Relaxed structures: C2/c SrSiO3(10-1) on P-3m1 Ge2Sb2Te5(0001)

1 cell of SrSiO3(10-1) on 6 of Ge2Sb2Te5(0001), with [010] along [1-100]; the film is strained by +3.2% and −2.8% in the plane and −0.2% along its normal. The learned potential PET-MAD placed the film on the substrate, for up to three pairs of terminations. DFT then relaxed up to 6 Å on each side of the interface, with the rest of the substrate held and the rest of the film rigid, and the same atoms of each slab alone.

The interface (24 Ge, 72 O, 24 Sb, 24 Si, 24 Sr and 60 Te atoms), relaxed in r2SCAN+rVV10:
228
Lattice="0 7.3495 0 -12.7298 0 0 0 0 67.2" pbc="T T F"
Te -10.605 1.227 7.271
Te -6.362 1.227 7.271
Te -2.118 1.227 7.271
Te -12.727 4.902 7.271
Te -8.483 4.902 7.271
Te -4.24 4.902 7.271
Sb -12.724 0.004 8.977
Sb -8.481 0.004 8.977
Sb -4.238 0.004 8.977
Sb -10.603 3.679 8.977
Sb -6.359 3.679 8.977
Sb -2.116 3.679 8.977
Te -12.728 2.452 10.993
Te -8.484 2.452 10.993
Te -4.241 2.452 10.993
Te -10.606 6.127 10.993
Te -6.363 6.127 10.993
Te -2.12 6.127 10.993
Ge -10.608 1.225 12.653
Ge -6.365 1.225 12.653
Ge -2.122 1.225 12.653
Ge -8.486 4.9 12.653
Ge -4.243 4.9 12.653
Ge 0 4.9 12.653
Te -8.486 0 14.372
Te -4.243 0 14.372
Te 0 0 14.372
Te -10.608 3.675 14.372
Te -6.365 3.675 14.372
Te -2.122 3.675 14.372
Ge -8.486 2.45 16.09
Ge -4.243 2.45 16.09
Ge 0 2.45 16.09
Ge -10.608 6.125 16.09
Ge -6.365 6.125 16.09
Ge -2.122 6.125 16.09
Te -10.608 1.225 17.75
Te -6.365 1.225 17.75
Te -2.122 1.225 17.75
Te -8.486 4.9 17.75
Te -4.243 4.9 17.75
Te 0 4.9 17.75
Sb -8.486 0 19.779
Sb -4.243 0 19.779
Sb 0 0 19.779
Sb -10.608 3.675 19.779
Sb -6.365 3.675 19.779
Sb -2.122 3.675 19.779
Te -8.486 2.45 21.482
Te -4.243 2.45 21.482
Te 0 2.45 21.482
Te -10.608 6.125 21.482
Te -6.365 6.125 21.482
Te -2.122 6.125 21.482
Te -10.608 1.225 24.592
Te -6.365 1.225 24.592
Te -2.122 1.225 24.592
Te -8.486 4.9 24.592
Te -4.243 4.9 24.592
Te 0 4.9 24.592
Sb -8.486 0 26.295
Sb -4.243 0 26.295
Sb 0 0 26.295
Sb -10.608 3.675 26.295
Sb -6.365 3.675 26.295
Sb -2.122 3.675 26.295
Te -8.486 2.45 28.324
Te -4.243 2.45 28.324
Te 0 2.45 28.324
Te -10.608 6.125 28.324
Te -6.365 6.125 28.324
Te -2.122 6.125 28.324
Ge -10.608 1.225 29.983
Ge -6.365 1.225 29.983
Ge -2.122 1.225 29.983
Ge -8.486 4.9 29.983
Ge -4.243 4.9 29.983
Ge 0 4.9 29.983
Te -8.486 0 31.702
Te -4.243 0 31.702
Te 0 0 31.702
Te -10.608 3.675 31.702
Te -6.365 3.675 31.702
Te -2.122 3.675 31.702
Ge -8.486 2.45 33.421
Ge -4.243 2.45 33.421
Ge 0 2.45 33.421
Ge -10.608 6.125 33.421
Ge -6.365 6.125 33.421
Ge -2.122 6.125 33.421
Te -6.368 1.243 35.034
Te -10.618 1.218 35.112
Te -2.12 1.222 35.123
Te -8.468 4.891 35.11
Te -4.253 4.902 35.123
Te -0.01 4.926 35.059
Sb -0.016 0.03 37.127
Sb -10.598 3.606 37.084
Sb -6.379 3.691 37.138
Sb -2.158 3.667 37.128
Sb -8.478 7.325 37.093
Sb -4.256 7.318 37.088
Te -12.721 2.471 38.833
Te -8.549 2.456 38.804
Te -10.537 6.114 38.757
Te -6.392 6.088 38.819
Te -2.187 6.161 38.784
Te -4.199 2.493 38.861
O -6.414 1.247 40.718
O -0.068 6.752 40.77
Sr -4.429 0.094 41.71
Sr -10.818 0.53 41.751
Si -7.16 1.808 41.99
Si -0.801 6.161 42.031
O -7.063 3.467 42.175
O -0.7 4.502 42.189
O -8.672 1.45 42.384
O -11.445 2.682 42.421
O -5.086 5.302 42.42
O -2.316 6.505 42.426
Si -12.603 3.457 43.173
Si -6.238 4.51 43.163
O -6.272 1.182 43.285
Sr -9.395 3.861 43.282
Sr -3.036 4.097 43.278
O -12.643 6.776 43.329
O -3.79 1.53 43.889
O -10.156 6.431 43.915
O -0.971 2.685 44.042
O -7.338 5.267 44.045
O -5.428 3.512 44.249
O -11.791 4.442 44.267
Si -5.265 1.863 44.414
Si -11.627 6.089 44.445
Sr -8.115 0.16 44.728
Sr -1.765 0.452 44.734
O -8.941 2.764 45.357
O -2.573 5.171 45.367
O -5.865 1.482 45.836
O -12.225 6.457 45.87
Sr -0.45 3.898 46.43
Sr -6.806 4.057 46.418
Si -9.657 2.421 46.737
Si -3.293 5.539 46.737
O -9.54 0.761 46.933
O -3.165 7.196 46.924
O -1.278 1.624 47.063
O -11.139 2.832 47.132
O -4.788 5.178 47.121
O -7.645 6.317 47.076
Sr -11.907 0.303 47.961
Sr -5.543 0.303 47.96
Si -2.358 0.882 47.959
O -8.713 3.076 47.951
O -2.373 4.879 47.969
Si -8.726 7.074 47.963
O -3.437 1.64 48.846
O -6.296 2.776 48.792
O -12.677 5.124 48.787
O -9.805 6.329 48.856
O -7.922 0.76 48.999
O -1.542 7.195 48.987
Si -7.791 2.418 49.182
Si -1.428 5.534 49.184
Sr -4.279 3.897 49.495
Sr -10.632 4.062 49.487
O -11.513 1.484 50.108
O -5.163 6.437 50.092
O -8.506 2.806 50.551
O -2.131 5.196 50.57
Sr -9.396 0.215 51.173
Sr -3.018 0.384 51.167
Si -12.232 1.864 51.478
Si -5.867 6.095 51.477
O -12.104 3.521 51.665
O -5.75 4.436 51.674
O -3.855 2.643 51.817
O -10.218 5.298 51.804
O -0.998 1.503 51.862
O -7.348 6.506 51.873
O -11.313 1.204 52.71
Si -4.936 3.4 52.704
Sr -8.117 3.977 52.702
Sr -1.753 3.978 52.701
Si -11.297 4.556 52.699
O -4.922 6.75 52.692
O -8.887 1.449 53.528
O -2.505 6.45 53.533
O -6.015 2.654 53.597
O -12.376 5.315 53.587
O -10.482 3.52 53.728
O -4.132 4.435 53.74
Si -10.367 1.86 53.924
Si -4 6.093 53.923
Sr -0.489 0.222 54.235
Sr -6.841 0.387 54.228
O -1.411 2.798 54.82
O -7.777 5.164 54.816
O -11.078 1.526 55.303
O -4.714 6.452 55.293
Sr -5.524 3.827 55.949
Sr -11.887 4.13 55.947
Si -1.996 2.424 56.249
Si -8.36 5.539 56.246
O -1.854 0.772 56.412
O -8.217 7.19 56.409
O -6.306 1.595 56.617
O -12.674 6.367 56.61
O -3.467 2.776 56.775
O -9.831 5.186 56.772
Sr -4.248 0.161 57.372
Sr -10.612 0.448 57.368
O -0.965 3.091 57.361
O -7.33 4.871 57.358
Si -7.397 0.828 57.499
Si -1.033 7.132 57.498
O -8.552 1.612 58.244
O -2.187 6.343 58.24
O -11.343 2.835 58.396
O -4.978 5.125 58.398
O -0.193 0.806 58.484
O -6.558 7.153 58.484
Si -0.142 2.466 58.723
Si -6.508 5.492 58.722
Sr -9.164 3.763 58.914
Sr -2.798 4.196 58.919
O -0.971 3.003 59.937
O -7.339 4.952 59.933

The strained slab of C2/c SrSiO3(10-1) alone (72 O, 24 Si and 24 Sr atoms), relaxed in r2SCAN+rVV10:
120
Lattice="0 7.3495 0 -12.7298 0 0 0 0 33.6" pbc="T T F"
O -6.315 1.259 7.192
O -12.684 6.665 7.194
Sr -4.458 0.083 8.198
Sr -10.824 0.487 8.202
Si -7.133 1.801 8.413
Si -0.769 6.119 8.416
O -8.664 1.44 8.747
O -7.067 3.461 8.651
O -0.702 4.459 8.652
O -2.299 6.479 8.753
O -11.449 2.632 8.905
O -5.085 5.289 8.905
Si -12.603 3.43 9.643
Si -6.238 4.49 9.642
O -6.308 1.18 9.771
Sr -9.387 3.811 9.755
Sr -3.021 4.108 9.756
O -12.671 6.738 9.774
O -3.804 1.491 10.349
O -10.168 6.426 10.354
O -0.972 2.673 10.527
O -7.336 5.245 10.53
O -5.417 3.495 10.723
O -11.784 4.424 10.726
Si -5.275 1.843 10.882
Si -11.64 6.075 10.886
Sr -8.121 0.138 11.187
Sr -1.756 0.434 11.184
O -8.933 2.739 11.825
O -2.563 5.168 11.833
O -5.861 1.468 12.313
O -12.224 6.452 12.317
Sr -0.44 3.882 12.892
Sr -6.797 4.039 12.886
Si -9.65 2.404 13.204
Si -3.286 5.522 13.205
O -9.534 0.745 13.401
O -3.158 7.18 13.392
O -1.271 1.607 13.531
O -7.639 6.301 13.544
O -11.132 2.815 13.6
O -4.781 5.161 13.589
Sr -11.901 0.286 14.429
Sr -5.536 0.287 14.428
Si -2.351 0.865 14.426
O -8.706 3.06 14.419
O -2.367 4.863 14.437
Si -8.719 7.058 14.431
O -3.43 1.624 15.314
O -6.289 2.76 15.26
O -12.67 5.108 15.255
O -9.798 6.313 15.324
O -7.915 0.744 15.467
O -1.536 7.178 15.455
Si -7.784 2.402 15.65
Si -1.421 5.518 15.651
Sr -4.273 3.881 15.962
Sr -10.625 4.045 15.955
O -11.506 1.468 16.576
O -5.156 6.421 16.56
O -8.499 2.789 17.019
O -2.124 5.179 17.038
Sr -9.389 0.199 17.641
Sr -3.011 0.367 17.635
Si -12.226 1.848 17.946
Si -5.86 6.079 17.945
O -12.097 3.505 18.133
O -5.743 4.42 18.142
O -0.991 1.487 18.33
O -3.848 2.627 18.285
O -10.211 5.282 18.272
O -7.341 6.49 18.341
O -11.306 1.188 19.178
Si -4.929 3.384 19.172
Sr -8.11 3.961 19.17
Sr -1.746 3.962 19.169
Si -11.291 4.54 19.167
O -4.915 6.734 19.16
O -8.88 1.433 19.995
O -2.499 6.434 20.001
O -6.008 2.638 20.065
O -12.369 5.299 20.055
O -10.475 3.504 20.196
O -4.125 4.419 20.207
Si -10.361 1.843 20.392
Si -3.993 6.077 20.391
Sr -0.482 0.206 20.703
Sr -6.835 0.371 20.695
O -1.405 2.782 21.288
O -7.77 5.148 21.284
O -11.072 1.51 21.771
O -4.708 6.436 21.761
Sr -5.517 3.81 22.417
Sr -11.881 4.114 22.415
Si -1.989 2.408 22.717
Si -8.353 5.523 22.714
O -1.847 0.756 22.88
O -8.21 7.174 22.877
O -6.3 1.579 23.084
O -12.667 6.351 23.078
O -3.46 2.76 23.243
O -9.824 5.17 23.239
Sr -4.241 0.144 23.84
Sr -10.605 0.432 23.836
O -0.958 3.075 23.829
O -7.323 4.854 23.826
Si -7.391 0.812 23.967
Si -1.026 7.115 23.965
O -8.546 1.596 24.712
O -2.18 6.327 24.708
O -11.336 2.818 24.864
O -4.971 5.109 24.866
O -0.186 0.789 24.952
O -6.551 7.136 24.952
Si -0.135 2.449 25.191
Si -6.501 5.476 25.19
Sr -9.158 3.747 25.381
Sr -2.791 4.179 25.386
O -0.965 2.987 26.404
O -7.332 4.936 26.401
